Relaxed structures: I-42d CuBS2(101) on Fm-3m SrSe(100)

4 cells of CuBS2(101) on 5 of SrSe(100), with [10-1] along [01-3]; the film is strained by −0.7% and −4.0% in the plane and +1.7% along its normal. The learned potential PET-MAD placed the film on the substrate, for up to three pairs of terminations. DFT then relaxed up to 6 Å on each side of the interface, with the rest of the substrate held and the rest of the film rigid, and the same atoms of each slab alone.

The interface (40 B, 40 Cu, 80 S, 30 Se and 30 Sr atoms), relaxed in r2SCAN+rVV10:
220
Lattice="4.4203 8.8405 0 -8.8405 4.4203 0 0 0 53.76" pbc="T T F"
Se 0.001 0.004 7.356
Sr -2.209 2.214 7.438
Se -4.42 4.425 7.356
Se 0.001 4.425 7.356
Sr -6.629 6.634 7.438
Sr -2.209 6.634 7.438
Sr 2.212 6.634 7.438
Se -4.42 8.845 7.356
Se 0.001 8.845 7.356
Sr -2.209 11.054 7.438
Se -2.21 2.214 10.501
Sr -8.835 4.425 10.475
Sr -4.415 4.425 10.475
Sr 0.005 4.425 10.475
Se -6.63 6.634 10.501
Se -2.21 6.634 10.501
Se 2.211 6.634 10.501
Sr -4.415 8.845 10.475
Sr 0.005 8.845 10.475
Se -2.21 11.054 10.501
Se 0 0 13.611
Sr -2.21 2.21 13.611
Se -4.42 4.42 13.611
Se 0 4.42 13.611
Sr -6.63 6.63 13.611
Sr -2.21 6.63 13.611
Sr 2.21 6.63 13.611
Se -4.42 8.841 13.611
Se 0 8.841 13.611
Sr -2.21 11.051 13.611
Sr 0 0 16.737
Se -2.21 2.21 16.737
Sr -4.42 4.42 16.737
Sr 0 4.42 16.737
Se -6.63 6.63 16.737
Se -2.21 6.63 16.737
Se 2.21 6.63 16.737
Sr -4.42 8.841 16.737
Sr 0 8.841 16.737
Se -2.21 11.051 16.737
Se -8.812 4.427 19.835
Sr -2.199 6.612 19.822
Sr 2.212 6.624 19.842
Se -4.403 8.824 19.797
Sr -2.201 11.04 19.822
Sr -2.204 2.188 19.863
Se -4.422 4.408 19.872
Se -0.008 4.405 19.919
Sr -6.629 6.642 19.858
Se -0.008 8.831 19.901
Se -2.293 6.601 22.876
Se 2.293 6.621 22.862
Sr -4.424 8.853 22.868
Se -2.222 10.998 22.906
Sr -4.415 13.195 22.937
Se -2.211 2.151 22.965
Sr -4.413 4.38 22.989
Se -6.63 6.644 23.004
Sr 0.037 4.492 23.13
Sr 0.047 8.737 23.077
Cu -2.123 1.371 25.208
Cu -2.162 6.547 25.227
Cu -6.33 7.448 25.206
Cu -2.172 11.496 25.189
S 0.011 6.521 25.613
S 0.025 1.042 25.677
S -4.524 3.322 25.707
S -4.579 8.748 25.738
Cu -5.221 5.303 26.401
Cu -5.181 10.757 26.39
Cu -0.745 8.443 26.491
Cu -0.705 2.977 26.557
S 1.122 4.113 27.023
S 1.037 9.693 27
S -3.375 6.358 27.071
S -3.366 11.844 27.056
B 0.544 5.939 27.329
B -3.945 2.677 27.376
B -8.319 4.827 27.367
B -3.933 8.168 27.403
S -2.313 3.578 27.891
S -6.713 5.776 27.917
S 2.133 6.895 27.861
S -2.308 9.094 27.888
B 1.945 8.702 28.437
B -2.462 5.387 28.472
B -6.899 7.592 28.488
B -2.479 10.901 28.481
S -0.744 0.556 28.796
S -5.174 2.777 28.825
S -0.718 6.074 28.784
S -5.172 8.307 28.844
Cu -1.166 2.627 29.571
Cu -5.568 4.847 29.596
Cu -1.153 8.147 29.57
Cu -5.597 10.385 29.574
S 0.914 3.272 30.132
S -3.484 5.491 30.127
S 0.928 8.805 30.107
S -3.502 11.006 30.129
Cu 0.236 5.346 30.648
Cu -4.184 7.556 30.648
Cu 0.236 10.872 30.648
Cu -4.184 13.082 30.648
S -2.305 2.927 31.485
S -6.725 5.137 31.485
S 2.115 6.242 31.485
S -2.305 8.452 31.485
B -2.782 4.75 31.787
B -7.202 6.96 31.787
B 1.638 8.065 31.787
B -2.782 10.275 31.787
S -1.209 5.676 32.337
S -5.629 7.886 32.337
S 3.211 8.991 32.337
S -1.209 11.201 32.337
B -1.416 1.956 32.901
B -5.836 4.166 32.901
B -1.415 7.481 32.901
B -5.836 9.691 32.901
S 0.329 2.674 33.202
S -4.092 4.884 33.202
S 0.329 8.199 33.202
S -4.092 10.409 33.202
Cu -0.091 4.718 34.034
Cu -4.511 6.928 34.034
Cu -0.091 10.244 34.034
Cu -4.511 12.454 34.034
S -2.429 2.041 34.556
S -6.85 4.252 34.556
S 1.991 5.357 34.556
S -2.429 7.567 34.556
Cu -3.152 4.095 35.076
Cu -7.572 6.306 35.076
Cu 1.268 7.411 35.076
Cu -3.152 9.621 35.076
S -1.272 4.991 35.913
S -5.693 7.201 35.913
S 3.148 8.306 35.913
S -1.272 10.517 35.913
B -1.75 1.289 36.216
B -6.17 3.499 36.216
B -1.75 6.815 36.216
B -6.17 9.025 36.216
S -0.177 2.215 36.766
S -4.597 4.425 36.766
S -0.177 7.74 36.766
S -4.597 9.95 36.766
B -0.383 4.02 37.329
B -4.804 6.23 37.329
B -0.383 9.545 37.329
B -4.804 11.756 37.329
S 1.361 4.739 37.631
S -3.059 6.949 37.631
S 1.361 10.264 37.631
S -3.059 12.474 37.631
Cu -3.479 3.468 38.463
Cu -7.899 5.678 38.463
Cu 0.941 6.783 38.463
Cu -3.479 8.993 38.463
S -1.397 4.106 38.984
S -5.818 6.316 38.984
S 3.023 7.421 38.984
S -1.397 9.631 38.984
Cu -2.12 6.16 39.505
Cu -6.54 8.37 39.505
Cu 2.3 9.475 39.505
Cu -2.12 11.685 39.505
S -0.24 1.53 40.342
S -4.661 3.741 40.342
S -0.24 7.056 40.342
S -4.661 9.266 40.342
B -0.718 3.354 40.645
B -5.138 5.564 40.645
B -0.718 8.879 40.645
B -5.138 11.089 40.645
S 0.855 4.279 41.194
S -3.565 6.489 41.194
S 0.855 9.805 41.194
S -3.565 12.015 41.194
B -3.766 2.785 41.747
B -8.186 4.995 41.747
B 0.654 6.1 41.747
B -3.766 8.31 41.747
S -2.027 3.508 42.047
S -6.448 5.718 42.047
S 2.393 6.823 42.047
S -2.027 9.034 42.047
Cu -2.412 5.551 42.927
Cu -6.832 7.761 42.927
Cu 2.008 8.866 42.927
Cu -2.412 11.076 42.927
S -0.329 0.708 43.398
S -4.749 2.918 43.398
S -0.329 6.233 43.398
S -4.749 8.443 43.398
Cu -1.149 2.725 43.949
Cu -5.57 4.935 43.949
Cu -1.15 8.251 43.949
Cu -5.57 10.461 43.949
S 0.725 3.652 44.744
S -3.696 5.862 44.744
S 0.725 9.177 44.744
S -3.696 11.387 44.744
B -4.046 2.24 45.083
B -8.466 4.45 45.083
B 0.374 5.555 45.083
B -4.046 7.765 45.083
B -2.42 4.899 45.61
B -6.84 7.109 45.61
B 2.001 8.214 45.61
B -2.42 10.424 45.61
S -2.481 3.073 45.767
S -6.902 5.283 45.767
S 1.939 6.388 45.767
S -2.481 8.598 45.767
S -0.973 5.688 46.412
S -5.393 7.898 46.412
S 3.448 9.003 46.412
S -0.973 11.213 46.412

The strained slab of I-42d CuBS2(101) alone (40 B, 40 Cu and 80 S atoms), relaxed in r2SCAN+rVV10:
160
Lattice="4.4203 8.8405 0 -8.8405 4.4203 0 0 0 34.56" pbc="T T F"
S 0.188 1.035 6.833
S -4.233 3.245 6.833
S 0.188 6.56 6.834
S -4.233 8.77 6.833
Cu -1.886 6.32 6.979
Cu -6.306 8.53 6.979
Cu 2.535 9.635 6.979
Cu -1.886 11.845 6.979
Cu -0.749 2.903 7.739
Cu -5.17 5.113 7.739
Cu -0.749 8.428 7.739
Cu -5.17 10.638 7.739
S 0.983 4.105 8.414
S -3.437 6.315 8.414
S 0.983 9.63 8.414
S -3.437 11.84 8.414
B -3.897 2.66 8.636
B -8.317 4.87 8.636
B 0.524 5.975 8.636
B -3.897 8.185 8.636
S -2.283 3.548 9.209
S -6.703 5.758 9.209
S 2.138 6.863 9.209
S -2.283 9.073 9.209
B -2.473 5.357 9.806
B -6.893 7.568 9.806
B 1.947 8.672 9.806
B -2.473 10.883 9.806
S -0.739 0.565 10.095
S -5.16 2.775 10.095
S -0.739 6.09 10.095
S -5.16 8.301 10.095
Cu -1.158 2.618 10.913
Cu -5.579 4.829 10.913
Cu -1.158 8.144 10.913
Cu -5.579 10.354 10.913
S 0.925 3.264 11.449
S -3.495 5.474 11.449
S 0.925 8.789 11.449
S -3.495 11 11.449
Cu 0.225 5.338 11.963
Cu -4.195 7.548 11.963
Cu 0.225 10.863 11.963
Cu -4.195 13.073 11.963
S -2.315 2.918 12.8
S -6.736 5.128 12.8
S 2.105 6.234 12.8
S -2.315 8.444 12.8
B -2.793 4.742 13.102
B -7.213 6.952 13.102
B 1.628 8.057 13.102
B -2.793 10.267 13.102
S -1.22 5.667 13.652
S -5.64 7.877 13.652
S 3.201 8.982 13.652
S -1.22 11.192 13.652
B -1.426 1.947 14.216
B -5.846 4.157 14.216
B -1.426 7.472 14.216
B -5.846 9.683 14.216
S 0.318 2.666 14.517
S -4.102 4.876 14.517
S 0.318 8.191 14.517
S -4.102 10.401 14.517
Cu -0.102 4.71 15.349
Cu -4.522 6.92 15.349
Cu -0.102 10.235 15.349
Cu -4.522 12.445 15.349
S -2.44 2.033 15.871
S -6.86 4.243 15.871
S 1.98 5.348 15.871
S -2.44 7.558 15.871
Cu -3.163 4.087 16.391
Cu -7.583 6.297 16.391
Cu 1.258 7.402 16.391
Cu -3.163 9.612 16.391
S -1.283 4.983 17.229
S -5.703 7.193 17.229
S 3.137 8.298 17.229
S -1.283 10.508 17.229
B -1.76 1.281 17.531
B -6.181 3.491 17.531
B -1.76 6.806 17.531
B -6.181 9.016 17.531
S -0.188 2.206 18.081
S -4.608 4.416 18.081
S -0.187 7.731 18.081
S -4.608 9.942 18.081
B -0.394 4.011 18.645
B -4.814 6.222 18.645
B -0.394 9.537 18.645
B -4.814 11.747 18.645
S 1.35 4.73 18.946
S -3.07 6.94 18.946
S 1.35 10.255 18.946
S -3.07 12.465 18.946
Cu -3.49 3.459 19.778
Cu -7.91 5.669 19.778
Cu 0.93 6.774 19.778
Cu -3.49 8.984 19.778
S -1.408 4.097 20.3
S -5.828 6.307 20.3
S 3.012 7.412 20.3
S -1.408 9.622 20.3
Cu -2.13 6.151 20.82
Cu -6.551 8.361 20.82
Cu 2.29 9.466 20.82
Cu -2.13 11.677 20.82
S -0.251 1.522 21.657
S -4.671 3.732 21.657
S -0.251 7.047 21.657
S -4.671 9.257 21.657
B -0.728 3.345 21.96
B -5.148 5.555 21.96
B -0.728 8.87 21.96
B -5.148 11.08 21.96
S 0.845 4.271 22.509
S -3.576 6.481 22.509
S 0.845 9.796 22.509
S -3.576 12.006 22.509
B -3.777 2.776 23.062
B -8.197 4.987 23.062
B 0.644 6.092 23.062
B -3.777 8.302 23.062
S -2.038 3.5 23.362
S -6.458 5.71 23.362
S 2.382 6.815 23.362
S -2.038 9.025 23.362
Cu -2.422 5.543 24.242
Cu -6.843 7.753 24.242
Cu 1.998 8.858 24.242
Cu -2.422 11.068 24.242
S -0.339 0.699 24.713
S -4.76 2.909 24.713
S -0.339 6.224 24.713
S -4.76 8.434 24.713
Cu -1.16 2.717 25.264
Cu -5.58 4.927 25.264
Cu -1.16 8.242 25.264
Cu -5.58 10.452 25.264
S 0.714 3.643 26.059
S -3.706 5.853 26.059
S 0.714 9.169 26.059
S -3.706 11.379 26.059
B -4.056 2.231 26.398
B -8.477 4.441 26.398
B 0.364 5.546 26.398
B -4.056 7.756 26.398
B -2.43 4.89 26.925
B -6.85 7.1 26.925
B 1.99 8.205 26.925
B -2.43 10.415 26.925
S -2.492 3.065 27.082
S -6.912 5.275 27.082
S 1.928 6.38 27.082
S -2.492 8.59 27.082
S -0.983 5.679 27.727
S -5.404 7.889 27.727
S 3.437 8.994 27.727
S -0.983 11.204 27.727

The interface (40 B, 40 Cu, 80 S, 30 Se and 30 Sr atoms), relaxed in r2SCAN+rVV10:
220
Lattice="4.4203 8.8405 0 -8.8405 4.4203 0 0 0 53.76" pbc="T T F"
Se 0.001 0.004 7.176
Se -4.42 4.425 7.176
Se 0.001 4.425 7.176
Se -4.42 8.845 7.176
Se 0.001 8.845 7.176
Sr -2.209 2.214 7.257
Sr -6.629 6.634 7.257
Sr -2.209 6.634 7.257
Sr 2.212 6.634 7.257
Sr -2.209 11.054 7.257
Se -2.21 2.214 10.32
Sr -8.835 4.425 10.295
Sr -4.415 4.425 10.295
Sr 0.005 4.425 10.295
Se -6.63 6.634 10.32
Se -2.21 6.634 10.32
Se 2.211 6.634 10.32
Sr -4.415 8.845 10.295
Sr 0.005 8.845 10.295
Se -2.21 11.054 10.32
Se 0 0 13.431
Sr -2.21 2.21 13.431
Se -4.42 4.42 13.431
Se 0 4.42 13.431
Sr -6.63 6.63 13.431
Sr -2.21 6.63 13.431
Sr 2.21 6.63 13.431
Se -4.42 8.841 13.431
Se 0 8.841 13.431
Sr -2.21 11.051 13.431
Sr 0 0 16.556
Se -2.21 2.21 16.556
Sr -4.42 4.42 16.556
Sr 0 4.42 16.556
Se -6.63 6.63 16.556
Se -2.21 6.63 16.556
Se 2.21 6.63 16.556
Sr -4.42 8.841 16.556
Sr 0 8.841 16.556
Se -2.21 11.051 16.556
Se -0.016 8.844 19.645
Sr -2.201 2.204 19.677
Se -8.826 4.417 19.706
Se -4.433 4.417 19.652
Se 0 4.419 19.679
Sr -6.637 6.641 19.709
Sr -2.21 6.621 19.692
Sr 2.211 6.631 19.691
Se -4.413 8.839 19.701
Sr -2.221 11.049 19.704
Sr -4.419 4.412 22.698
Sr -0.011 8.837 22.701
Sr -0.011 0.005 22.825
Se -2.228 2.192 22.752
Sr -0.013 4.416 22.79
Se -2.213 6.6 22.827
Se 2.185 6.649 22.768
Sr -4.425 8.839 22.806
Se -6.627 6.652 22.862
Se -2.201 11.05 22.917
S -4.499 10.491 25.639
S -0.076 2.719 25.664
S -4.46 4.908 25.724
S -0.043 8.192 25.737
S -7.4 4.224 26.321
S 1.446 5.308 26.329
S -2.996 2.01 26.361
B 1.399 3.478 26.444
S -2.999 7.558 26.354
B -2.993 11.226 26.369
B -3.006 5.729 26.46
B 1.393 9.027 26.51
B -1.43 2.86 27.007
B -5.847 5.064 27.008
B 3.008 6.16 26.998
B -1.439 8.396 27.015
S -1.756 4.757 27.344
S -6.19 6.945 27.341
S 2.671 8.053 27.349
S -1.779 10.278 27.332
Cu -4.343 2.359 28.149
Cu -8.738 4.577 28.132
Cu 0.101 5.685 28.134
Cu -4.339 7.885 28.147
S -0.705 2.181 28.681
S -5.13 4.385 28.688
S -0.715 7.708 28.69
S -5.12 9.91 28.679
Cu -3.035 5.062 29.149
Cu 1.386 8.373 29.144
Cu 1.387 2.85 29.157
Cu -3.032 10.589 29.162
S 0.986 4.904 30.029
S -3.438 7.109 30.037
S 0.984 10.424 30.036
S -3.437 12.639 30.031
B -1.692 2.307 30.332
B -6.114 4.518 30.336
B 2.73 5.623 30.331
B -1.695 7.833 30.337
S -1.9 4.136 30.881
S -6.32 6.346 30.881
S 2.521 7.451 30.881
S -1.9 9.661 30.881
B -0.332 5.054 31.445
B -4.752 7.264 31.445
B 4.089 8.369 31.445
B -0.332 10.579 31.445
S -0.803 1.355 31.746
S -5.224 3.565 31.746
S -0.803 6.88 31.746
S -5.224 9.09 31.746
Cu 1.084 2.245 32.578
Cu -3.336 4.455 32.578
Cu 1.084 7.771 32.578
Cu -3.336 9.981 32.578
S 0.345 4.294 33.1
S -4.075 6.504 33.1
S 0.345 9.819 33.1
S -4.075 12.029 33.1
Cu -1.998 1.633 33.62
Cu -6.418 3.843 33.62
Cu 2.422 4.948 33.62
Cu -1.998 7.158 33.62
S -2.409 3.674 34.457
S -6.83 5.884 34.457
S 2.011 6.989 34.457
S -2.409 9.2 34.457
B -0.664 4.386 34.76
B -5.085 6.596 34.76
B 3.756 7.702 34.76
B -0.664 9.912 34.76
S -0.868 0.675 35.31
S -5.288 2.885 35.31
S -0.868 6.2 35.31
S -5.288 8.41 35.31
B 0.701 1.593 35.873
B -3.72 3.803 35.873
B 0.701 7.118 35.873
B -3.72 9.328 35.873
S 0.229 3.419 36.175
S -4.191 5.629 36.175
S 0.229 8.944 36.175
S -4.191 11.155 36.175
Cu 2.116 4.31 37.007
Cu -2.304 6.52 37.007
Cu 2.116 9.835 37.007
Cu -2.304 12.045 37.007
S -3.043 3.043 37.529
S -7.463 5.253 37.529
S 1.377 6.358 37.529
S -3.043 8.568 37.529
Cu -0.966 3.697 38.049
Cu -5.386 5.908 38.049
Cu 3.454 7.013 38.049
Cu -0.966 9.223 38.049
S -1.377 5.739 38.886
S -5.797 7.949 38.886
S 3.043 9.054 38.886
S -1.377 11.264 38.886
B 0.368 0.925 39.189
B -4.052 3.135 39.189
B 0.368 6.451 39.189
B -4.052 8.661 39.189
S 0.165 2.739 39.738
S -4.256 4.949 39.738
S 0.165 8.264 39.738
S -4.256 10.475 39.738
B 1.733 3.657 40.302
B -2.688 5.867 40.302
B 1.733 9.182 40.302
B -2.688 11.393 40.302
S -3.159 2.168 40.603
S -7.58 4.378 40.603
S 1.261 5.483 40.603
S -3.159 7.694 40.603
Cu -1.272 3.059 41.436
Cu -5.692 5.269 41.436
Cu 3.148 6.374 41.436
Cu -1.272 8.584 41.436
S -1.991 5.13 41.954
S -6.412 7.34 41.954
S 2.429 8.445 41.954
S -1.991 10.656 41.954
Cu 0.091 0.253 42.476
Cu -4.329 2.463 42.476
Cu 0.091 5.778 42.476
Cu -4.329 7.989 42.476
S -0.322 2.301 43.318
S -4.742 4.511 43.318
S -0.322 7.826 43.318
S -4.742 10.036 43.318
B 1.413 3.038 43.603
B -3.007 5.248 43.603
B 1.413 8.563 43.603
B -3.007 10.774 43.603
S 1.215 4.854 44.189
S -3.205 7.064 44.189
S 1.215 10.38 44.189
S -3.205 12.59 44.189
B -1.602 2.433 44.768
B -6.022 4.643 44.768
B 2.818 5.748 44.768
B -1.602 7.958 44.768
S -2.04 4.303 44.986
S -6.46 6.513 44.986
S 2.38 7.618 44.986
S -2.04 9.828 44.986
Cu -0.33 5.528 45.641
Cu -4.75 7.738 45.641
Cu 4.09 8.843 45.641
Cu -0.33 11.054 45.641
Cu 0.818 2.114 46.407
Cu -3.603 4.324 46.407
Cu 0.818 7.64 46.407
Cu -3.603 9.85 46.407
S -1.252 1.833 46.568
S -5.672 4.043 46.568
S -1.252 7.359 46.568
S -5.672 9.569 46.568

The strained slab of I-42d CuBS2(101) alone (40 B, 40 Cu and 80 S atoms), relaxed in r2SCAN+rVV10:
160
Lattice="4.4203 8.8405 0 -8.8405 4.4203 0 0 0 34.56" pbc="T T F"
S -0.078 2.719 6.843
S -4.499 4.929 6.842
S -0.079 8.245 6.843
S -4.499 10.454 6.841
S -2.993 2.011 7.497
S -7.412 4.221 7.497
S 1.43 5.326 7.497
S -2.993 7.536 7.497
B 1.366 3.5 7.645
B -3.054 5.71 7.644
B 1.366 9.025 7.645
B -3.055 11.235 7.644
B -1.429 2.848 8.167
B -5.848 5.058 8.166
B 2.993 6.164 8.166
B -1.429 8.373 8.167
S -1.78 4.744 8.505
S -6.2 6.954 8.505
S 2.64 8.06 8.505
S -1.781 10.27 8.505
Cu -4.342 2.357 9.295
Cu -8.762 4.567 9.295
Cu 0.079 5.673 9.294
Cu -4.342 7.883 9.295
S -0.716 2.173 9.848
S -5.137 4.384 9.848
S -0.716 7.699 9.848
S -5.137 9.909 9.848
Cu 1.377 2.85 10.314
Cu -3.043 5.06 10.315
Cu 1.377 8.375 10.315
Cu -3.043 10.585 10.315
S 0.974 4.9 11.194
S -3.447 7.11 11.194
S 0.974 10.425 11.194
S -3.446 12.635 11.194
B -1.701 2.302 11.495
B -6.122 4.512 11.496
B 2.719 5.617 11.496
B -1.701 7.828 11.495
S -1.91 4.13 12.043
S -6.33 6.34 12.043
S 2.511 7.446 12.043
S -1.91 9.656 12.043
B -0.341 5.048 12.607
B -4.762 7.259 12.607
B 4.079 8.364 12.607
B -0.341 10.574 12.607
S -0.813 1.349 12.909
S -5.233 3.56 12.909
S -0.813 6.875 12.909
S -5.233 9.085 12.909
Cu 1.074 2.24 13.741
Cu -3.346 4.45 13.741
Cu 1.074 7.765 13.741
Cu -3.346 9.976 13.741
S 0.335 4.289 14.262
S -4.085 6.499 14.262
S 0.335 9.814 14.262
S -4.085 12.024 14.262
Cu -2.008 1.628 14.783
Cu -6.428 3.838 14.783
Cu 2.412 4.943 14.783
Cu -2.008 7.153 14.783
S -2.419 3.669 15.62
S -6.839 5.879 15.62
S 2.001 6.984 15.62
S -2.419 9.194 15.62
B -0.674 4.381 15.922
B -5.094 6.591 15.922
B 3.746 7.696 15.922
B -0.674 9.906 15.922
S -0.877 0.669 16.472
S -5.298 2.88 16.472
S -0.877 6.195 16.472
S -5.298 8.405 16.472
B 0.691 1.587 17.036
B -3.729 3.798 17.036
B 0.691 7.113 17.036
B -3.729 9.323 17.036
S 0.219 3.414 17.337
S -4.201 5.624 17.337
S 0.219 8.939 17.337
S -4.201 11.149 17.337
Cu 2.106 4.305 18.17
Cu -2.314 6.515 18.17
Cu 2.106 9.83 18.17
Cu -2.314 12.04 18.17
S -3.053 3.038 18.691
S -7.473 5.248 18.691
S 1.368 6.353 18.691
S -3.053 8.563 18.691
Cu -0.976 3.692 19.211
Cu -5.396 5.902 19.211
Cu 3.445 7.008 19.211
Cu -0.976 9.218 19.211
S -1.387 5.733 20.048
S -5.807 7.944 20.048
S 3.033 9.049 20.048
S -1.387 11.259 20.048
B 0.358 0.92 20.351
B -4.062 3.13 20.351
B 0.358 6.446 20.351
B -4.062 8.656 20.351
S 0.155 2.734 20.901
S -4.265 4.944 20.901
S 0.155 8.259 20.901
S -4.265 10.469 20.901
B 1.723 3.652 21.465
B -2.697 5.862 21.465
B 1.723 9.177 21.465
B -2.697 11.387 21.465
S -3.169 2.163 21.766
S -7.589 4.373 21.766
S 1.251 5.478 21.766
S -3.169 7.688 21.766
Cu -1.282 3.054 22.598
Cu -5.702 5.264 22.598
Cu 3.139 6.369 22.598
Cu -1.282 8.579 22.598
S -2.001 5.125 23.117
S -6.421 7.335 23.117
S 2.419 8.44 23.117
S -2.001 10.65 23.117
Cu 0.082 0.248 23.638
Cu -4.338 2.458 23.638
Cu 0.082 5.773 23.638
Cu -4.338 7.983 23.638
S -0.331 2.295 24.48
S -4.752 4.505 24.48
S -0.331 7.821 24.48
S -4.752 10.031 24.48
B 1.403 3.033 24.766
B -3.017 5.243 24.766
B 1.403 8.558 24.766
B -3.017 10.768 24.766
S 1.205 4.849 25.351
S -3.215 7.059 25.351
S 1.205 10.374 25.351
S -3.215 12.585 25.351
B -1.612 2.428 25.931
B -6.032 4.638 25.931
B 2.808 5.743 25.931
B -1.612 7.953 25.931
S -2.05 4.298 26.149
S -6.47 6.508 26.149
S 2.37 7.613 26.149
S -2.05 9.823 26.149
Cu -0.34 5.523 26.804
Cu -4.76 7.733 26.804
Cu 4.081 8.838 26.804
Cu -0.34 11.048 26.804
Cu 0.808 2.109 27.57
Cu -3.612 4.319 27.57
Cu 0.808 7.634 27.57
Cu -3.612 9.845 27.57
S -1.262 1.828 27.73
S -5.682 4.038 27.73
S -1.262 7.353 27.73
S -5.682 9.563 27.73
